Relaxed point defects in CuBaLaTe3 (Cmcm)

Each is one defect in a periodic cell, named by the atoms that it adds and removes. Nearby atoms may have rearranged, and its site needn't be the most stable one. Unless it was free, the lattice is the bulk crystal's, which may come from another functional.

One interstitial H atom (Ba8Cu8HLa8Te24, charge +1), relaxed in r2SCAN:
49
Lattice="-6.8251 -7.4788 0 4.5501 0 11.9511 -11.3752 7.4788 0" pbc="T T T"
La -13.681 -0.013 0.007
Te -9.116 5.362 0.85
Te -11.365 -2.106 0.865
Te -2.309 -2.11 0.877
Te -6.812 -2.087 0.981
Te -6.832 -6.461 2.981
Cu -11.367 -0.572 3.011
Cu -15.926 -0.525 2.962
Cu -2.268 -0.536 2.993
Te -13.632 0.989 2.991
Te -9.098 0.984 2.991
Te -4.553 1.002 2.996
Ba -11.382 3.683 2.977
Ba -6.84 3.705 2.954
Ba -9.141 -3.816 3.092
Ba -4.509 -3.84 3.109
Cu -6.822 -0.102 3.592
Te -11.409 -2.149 5.138
Te -2.266 -2.123 5.134
Te -9.123 5.348 5.091
Te -6.826 -2.125 5.181
La -13.675 -0.051 5.968
La -9.144 -0.048 6.023
La -4.513 -0.019 6.027
La -0.002 -0.029 5.965
Te -4.573 -5.416 6.813
Te -6.828 2.041 6.839
Te -11.38 2.058 6.785
Te -2.263 2.081 6.842
Ba -2.27 -3.744 8.777
Cu -11.393 0.493 8.936
Ba -9.122 3.76 8.908
Ba -4.567 3.769 8.94
Ba -6.839 -3.706 8.958
Te -9.118 -1.05 8.988
Te -4.542 -1.058 8.993
Te -0.015 -1.037 8.975
Cu -6.827 0.491 8.987
Cu -2.284 0.502 8.991
Cu 2.263 0.503 8.983
Te -6.846 6.437 8.959
Te -11.402 2.093 11.042
Te -4.509 -5.337 11.061
Te -6.871 2.116 11.077
Te -2.287 2.078 11.105
H -1.994 -3.287 11.779
La -4.648 0.062 11.906
La 0.09 0.076 11.901
La -6.827 7.455 11.946

One interstitial H atom (Ba8Cu8HLa8Te24, charge -1), loosely relaxed in r2SCAN:
49
Lattice="-6.8251 -7.4788 0 4.5501 0 11.9511 -11.3752 7.4788 0" pbc="T T T"
La -13.579 -0.013 0.006
La -0.045 -0.002 0.012
La -8.845 0.062 0.104
La -4.824 0.059 0.085
Te -6.828 -2.417 0.736
Te -2.35 -2.051 0.848
Te -9.083 5.395 0.846
Te -11.312 -2.06 0.891
H -6.827 0.406 1.162
Cu -6.824 -0.416 2.678
Ba -6.811 3.649 2.934
Ba -11.41 3.762 2.911
Te -6.792 -6.475 3.012
Ba -9.075 -3.782 2.958
Ba -4.552 -3.773 2.959
Cu -15.912 -0.515 2.964
Cu -11.439 -0.502 3.022
Cu -2.194 -0.521 3.012
Te -13.661 1.037 2.997
Te -4.42 1.042 3.049
Te -9.239 1.09 3.052
Te -6.841 -2.013 4.976
Te -11.395 -2.132 5.128
Te -2.279 -2.136 5.124
Te -9.09 5.352 5.082
La 0.012 -0.054 6.001
La -13.654 -0.018 5.979
La -9.127 -0.006 5.985
La -4.548 -0.03 6.004
Te -4.54 -5.401 6.843
Te -6.844 2.076 6.827
Te -2.255 2.082 6.764
Te -11.386 2.086 6.885
Ba -4.571 3.8 8.849
Ba -6.793 -3.691 8.896
Cu -2.269 0.512 8.913
Te -9.085 -1.036 8.96
Te -4.534 -1.009 9.009
Te -0.02 -1.039 9.004
Cu -11.376 0.48 8.986
Cu -6.829 0.514 8.974
Cu 2.259 0.49 8.974
Ba -9.104 3.749 9.028
Te -6.849 6.438 8.972
Ba -2.288 -3.731 9.065
Te -2.289 2.291 10.876
Te -4.638 -5.438 11.097
Te -11.353 2.037 11.108
Te -6.758 2.085 11.095

One interstitial H atom (Ba8Cu8HLa8Te24, atomic moments summing to 0.7 μB), loosely relaxed in r2SCAN:
49
Lattice="-6.8251 -7.4788 0 4.5501 0 11.9511 -11.3752 7.4788 0" pbc="T T T"
La -13.61 -0.008 0.006
La -0.02 -0.007 0.006
La -8.972 0.028 0.059
La -4.695 0.03 0.05
Te -6.824 -2.35 0.749
Te -2.323 -2.076 0.839
Te -9.089 5.382 0.85
Te -11.337 -2.08 0.873
H -6.832 0.415 1.262
Cu -6.831 -0.381 2.639
Ba -11.407 3.756 2.937
Te -6.81 -6.473 3.001
Ba -9.096 -3.797 2.955
Ba -4.527 -3.812 2.968
Cu -15.915 -0.514 2.964
Cu -11.427 -0.521 3.008
Cu -2.211 -0.534 2.99
Te -13.647 1.023 2.997
Te -4.448 1.038 3.032
Te -9.217 1.074 3.035
Ba -6.817 3.684 2.966
Te -6.832 -1.956 4.86
Te -11.386 -2.126 5.128
Te -2.284 -2.122 5.123
Te -9.1 5.365 5.092
La -13.655 -0.018 5.981
La -9.139 0.007 5.999
La -4.523 -0.001 6.009
La 0.005 -0.036 5.992
Te -4.551 -5.395 6.842
Te -6.835 2.074 6.832
Te -2.244 2.104 6.81
Te -11.385 2.088 6.871
Cu -2.274 0.498 8.932
Ba -4.572 3.798 8.892
Ba -6.795 -3.709 8.963
Ba -2.281 -3.727 9
Te -9.088 -1.047 8.965
Te -4.545 -1.024 8.987
Te -0.01 -1.035 8.993
Cu -11.374 0.488 8.985
Cu -6.831 0.505 8.976
Cu 2.262 0.499 8.982
Ba -9.102 3.76 9.007
Te -6.845 6.446 8.97
Te -2.29 2.191 10.959
Te -4.594 -5.417 11.109
Te -11.362 2.064 11.104
Te -6.781 2.083 11.095
